Relaxed structures: P42/mnm RuO2(100) on P42/mnm ZnSb2O6(100)

6 cells of RuO2(100) on 2 of ZnSb2O6(100), with [010] along [001]; the film is strained by +4.0% and +0.1% in the plane and −3.2% along its normal. The learned potential PET-MAD placed the film on the substrate, for up to three pairs of terminations. DFT then relaxed up to 6 Å on each side of the interface, with the rest of the substrate held and the rest of the film rigid, and the same atoms of each slab alone.

The interface (168 O, 36 Ru, 32 Sb and 16 Zn atoms), relaxed in r2SCAN+rVV10:
252
Lattice="0 9.299 0 -9.3351 0 0 0 0 46.08" pbc="T T F"
O -6.393 2.947 6.94
O -1.725 2.947 6.94
O -6.387 6.352 6.941
O -1.719 6.352 6.941
O -6.223 0 7.102
O -1.555 0 7.102
Zn -6.763 4.65 7.779
Zn -2.095 4.65 7.779
Sb -6.948 1.566 8.089
Sb -2.281 1.566 8.089
Sb -6.947 7.731 8.089
Sb -2.28 7.731 8.089
O -8.048 0 8.804
O -3.381 0 8.804
O -8.093 3.003 8.883
O -3.426 3.003 8.883
O -8.093 6.295 8.881
O -3.425 6.295 8.881
O -5.625 4.65 9.507
O -0.957 4.65 9.507
O -5.669 1.577 9.553
O -1.002 1.577 9.553
O -5.67 7.724 9.554
O -1.003 7.724 9.554
Zn -9.304 0.002 10.441
Zn -4.637 0.002 10.441
Sb -4.685 3.098 10.388
Sb -0.017 3.098 10.388
Sb -4.685 6.203 10.387
Sb -0.017 6.203 10.387
O -8.39 1.612 11.31
O -3.723 1.612 11.31
O -8.449 4.651 11.259
O -3.781 4.651 11.259
O -8.39 7.689 11.309
O -3.722 7.689 11.309
O -6.064 3.051 11.822
O -1.397 3.051 11.822
O -6.064 6.248 11.823
O -1.396 6.248 11.823
O -6.107 0.001 11.865
O -1.44 0.001 11.865
Sb -7.001 1.559 12.74
Sb -2.334 1.559 12.74
Zn -7.001 4.65 12.74
Zn -2.334 4.65 12.74
Sb -7.001 7.74 12.74
Sb -2.334 7.74 12.74
O -7.886 0 13.624
O -3.218 0 13.624
O -7.931 3.04 13.67
O -3.264 3.04 13.67
O -7.931 6.259 13.67
O -3.264 6.259 13.67
O -5.598 1.609 14.143
O -0.93 1.609 14.143
O -5.598 7.689 14.143
O -0.93 7.689 14.143
O -5.552 4.65 14.189
O -0.885 4.65 14.189
Zn -4.668 0 15.074
Zn 0 0 15.074
Sb -4.668 3.091 15.074
Sb 0 3.091 15.074
Sb -4.668 6.208 15.074
Sb 0 6.208 15.074
O -8.405 1.609 16.004
O -3.737 1.609 16.004
O -8.45 4.65 15.958
O -3.783 4.65 15.958
O -8.405 7.689 16.004
O -3.737 7.689 16.004
O -6.117 0 16.523
O -1.449 0 16.523
O -6.071 3.04 16.477
O -1.404 3.04 16.477
O -6.071 6.259 16.477
O -1.404 6.259 16.477
Sb -7.001 1.559 17.407
Sb -2.334 1.559 17.407
Zn -7.001 4.65 17.407
Zn -2.334 4.65 17.407
Sb -7.001 7.74 17.407
Sb -2.334 7.74 17.407
O -7.886 0 18.292
O -3.218 0 18.292
O -7.931 3.04 18.337
O -3.264 3.04 18.337
O -7.931 6.259 18.337
O -3.264 6.259 18.337
O -5.598 1.609 18.811
O -0.93 1.609 18.811
O -5.598 7.689 18.811
O -0.93 7.689 18.811
O -5.552 4.65 18.856
O -0.885 4.65 18.856
Zn -4.668 0 19.741
Zn 0 0 19.741
Sb -4.668 3.091 19.741
Sb 0 3.091 19.741
Sb -4.668 6.208 19.741
Sb 0 6.208 19.741
O -8.379 1.566 20.546
O -8.444 4.651 20.577
O -3.773 4.651 20.638
O -8.389 7.716 20.581
O -3.691 1.604 20.678
O -3.709 7.677 20.71
O -6.057 3.02 21.122
O -6.084 6.286 21.114
O -6.137 9.271 21.145
O -1.322 3.016 21.238
O -1.361 6.274 21.263
O -1.37 9.26 21.321
Sb -7.035 1.517 21.96
Zn -7.063 4.676 21.972
Sb -7.046 7.749 22.029
Sb -2.291 1.519 22.14
Zn -2.314 4.682 22.152
Sb -2.357 7.739 22.224
O -8.057 2.991 22.701
O -8.098 6.317 22.793
O -7.96 0.012 22.931
O -3.258 3.028 22.945
O -3.222 0.026 23.064
O -3.349 6.308 23.126
O -5.678 4.712 23.34
O -5.743 1.591 23.424
O -5.78 7.714 23.535
O -0.952 1.631 23.756
O -0.988 4.637 23.785
O -1.007 7.648 23.805
Sb -4.772 3.159 24.129
Sb -9.085 3.141 24.312
Sb -9.138 6.167 24.462
Sb -4.862 6.211 24.475
Zn -9.203 9.209 24.596
O -7.944 4.641 24.741
Zn -5.227 0.029 24.81
O -3.963 4.573 25.128
O -4.319 1.907 25.441
O -7.865 2.129 25.406
O -8.125 7.533 25.447
O -4.391 7.696 25.669
O -6.038 5.819 26.195
O -0.148 5.598 26.39
O -6.147 0.542 26.55
O -0.073 0.494 26.472
O -2.882 5.996 26.479
O -2.97 0.578 26.789
Ru -7.787 1.448 27.25
Ru -7.751 6.435 27.219
Ru -4.594 1.453 27.36
Ru -4.56 6.49 27.379
Ru -1.473 1.418 27.455
Ru -1.513 6.327 27.58
O -6.171 2.525 27.969
O -9.274 2.592 27.997
O -3.056 2.503 28.114
O -6.205 7.29 28.12
O -9.246 7.294 28.19
O -3.076 7.254 28.404
O -7.682 4.95 28.495
O -4.588 4.912 28.535
O -7.716 0.25 28.721
O -1.488 4.843 28.653
O -4.606 0.236 28.802
O -1.471 0.213 28.845
Ru -9.223 3.985 29.407
Ru -6.158 3.986 29.351
Ru -3.061 3.968 29.441
Ru -6.172 8.632 29.543
Ru -9.238 8.657 29.599
Ru -3.056 8.663 29.659
O -7.691 3.094 30.284
O -4.629 3.09 30.294
O -1.466 3.088 30.314
O -7.709 7.734 30.402
O -4.629 7.765 30.444
O -1.469 7.768 30.459
O -6.15 5.405 30.738
O -6.163 0.788 30.828
O -9.252 5.397 30.763
O -3.054 5.408 30.775
O -9.252 0.802 30.85
O -3.049 0.836 30.857
Ru -7.705 1.682 31.663
Ru -4.608 1.686 31.673
Ru -1.481 1.688 31.681
Ru -7.707 6.274 31.655
Ru -4.602 6.272 31.662
Ru -1.483 6.276 31.664
O -9.265 2.53 32.536
O -6.153 2.53 32.536
O -3.042 2.53 32.536
O -9.265 7.179 32.536
O -6.153 7.179 32.536
O -3.042 7.179 32.536
O -7.71 0.206 32.952
O -4.598 0.206 32.952
O -1.487 0.206 32.952
O -7.71 4.856 32.952
O -4.598 4.856 32.952
O -1.487 4.856 32.952
Ru -9.266 3.981 33.824
Ru -6.154 3.981 33.824
Ru -3.042 3.981 33.824
Ru -9.266 8.631 33.824
Ru -6.154 8.631 33.824
Ru -3.042 8.631 33.824
O -7.709 3.118 34.701
O -4.598 3.118 34.701
O -1.486 3.118 34.701
O -7.709 7.768 34.701
O -4.598 7.768 34.701
O -1.486 7.768 34.701
O -9.265 0.794 35.116
O -6.154 0.794 35.116
O -3.042 0.794 35.116
O -9.265 5.444 35.116
O -6.154 5.444 35.116
O -3.042 5.444 35.116
Ru -7.71 1.659 35.991
Ru -4.598 1.659 35.991
Ru -1.486 1.659 35.991
Ru -7.71 6.309 35.991
Ru -4.598 6.309 35.991
Ru -1.486 6.309 35.991
O -9.265 2.512 36.885
O -6.154 2.512 36.885
O -3.042 2.512 36.885
O -9.265 7.162 36.885
O -6.154 7.162 36.885
O -3.042 7.162 36.885
O -7.709 0.231 37.311
O -4.597 0.231 37.311
O -1.485 0.231 37.311
O -7.709 4.881 37.311
O -4.597 4.881 37.311
O -1.485 4.881 37.311
Ru -9.267 3.897 38.158
Ru -6.155 3.897 38.158
Ru -3.043 3.897 38.158
Ru -9.267 8.546 38.158
Ru -6.155 8.546 38.158
Ru -3.043 8.546 38.158
O -7.711 3.363 39.108
O -4.599 3.363 39.108
O -1.488 3.363 39.108
O -7.711 8.012 39.108
O -4.599 8.012 39.108
O -1.488 8.012 39.108

The strained slab of P42/mnm RuO2(100) alone (72 O and 36 Ru atoms), relaxed in r2SCAN+rVV10:
108
Lattice="0 9.299 0 -9.3351 0 0 0 0 25.92" pbc="T T F"
O -9.268 1.078 6.602
O -6.156 1.078 6.602
O -3.045 1.078 6.602
O -9.268 5.728 6.602
O -6.156 5.728 6.602
O -3.045 5.728 6.602
Ru -7.712 1.592 7.559
Ru -4.6 1.592 7.559
Ru -1.489 1.592 7.559
Ru -7.712 6.242 7.559
Ru -4.6 6.242 7.559
Ru -1.489 6.242 7.559
O -9.268 2.592 8.4
O -6.156 2.592 8.4
O -3.044 2.592 8.4
O -9.268 7.242 8.4
O -6.156 7.242 8.4
O -3.044 7.242 8.4
O -7.712 0.203 8.834
O -4.6 0.203 8.834
O -1.489 0.203 8.834
O -7.712 4.852 8.834
O -4.6 4.852 8.834
O -1.489 4.852 8.834
Ru -9.268 3.995 9.722
Ru -6.156 3.995 9.722
Ru -3.045 3.995 9.722
Ru -9.268 8.645 9.722
Ru -6.156 8.645 9.722
Ru -3.045 8.645 9.722
O -7.712 3.117 10.595
O -4.6 3.117 10.595
O -1.489 3.117 10.595
O -7.712 7.766 10.595
O -4.6 7.766 10.595
O -1.489 7.766 10.595
O -9.268 0.787 11.009
O -6.156 0.787 11.009
O -3.045 0.787 11.009
O -9.268 5.437 11.009
O -6.156 5.437 11.009
O -3.045 5.437 11.009
Ru -7.712 1.657 11.888
Ru -4.6 1.657 11.888
Ru -1.489 1.657 11.888
Ru -7.712 6.307 11.888
Ru -4.6 6.307 11.888
Ru -1.489 6.307 11.888
O -9.268 2.532 12.75
O -6.156 2.532 12.75
O -3.044 2.532 12.75
O -9.268 7.182 12.75
O -6.156 7.182 12.75
O -3.044 7.182 12.75
O -7.713 0.209 13.166
O -4.601 0.209 13.166
O -1.489 0.209 13.166
O -7.713 4.858 13.166
O -4.601 4.858 13.166
O -1.489 4.858 13.166
Ru -9.269 3.984 14.039
Ru -6.157 3.984 14.039
Ru -3.045 3.984 14.039
Ru -9.269 8.633 14.039
Ru -6.157 8.633 14.039
Ru -3.045 8.633 14.039
O -7.712 3.12 14.915
O -4.601 3.12 14.915
O -1.489 3.12 14.915
O -7.712 7.77 14.915
O -4.601 7.77 14.915
O -1.489 7.77 14.915
O -9.268 0.796 15.33
O -6.156 0.796 15.33
O -3.045 0.796 15.33
O -9.268 5.446 15.33
O -6.156 5.446 15.33
O -3.045 5.446 15.33
Ru -7.713 1.662 16.205
Ru -4.601 1.662 16.205
Ru -1.489 1.662 16.205
Ru -7.713 6.311 16.205
Ru -4.601 6.311 16.205
Ru -1.489 6.311 16.205
O -9.268 2.515 17.099
O -6.156 2.515 17.099
O -3.045 2.515 17.099
O -9.268 7.164 17.099
O -6.156 7.164 17.099
O -3.045 7.164 17.099
O -7.711 0.234 17.526
O -4.6 0.234 17.526
O -1.488 0.234 17.526
O -7.711 4.883 17.526
O -4.6 4.883 17.526
O -1.488 4.883 17.526
Ru -9.27 3.899 18.372
Ru -6.158 3.899 18.372
Ru -3.046 3.899 18.372
Ru -9.27 8.549 18.372
Ru -6.158 8.549 18.372
Ru -3.046 8.549 18.372
O -7.714 3.365 19.322
O -4.602 3.365 19.322
O -1.49 3.365 19.322
O -7.714 8.015 19.322
O -4.602 8.015 19.322
O -1.49 8.015 19.322
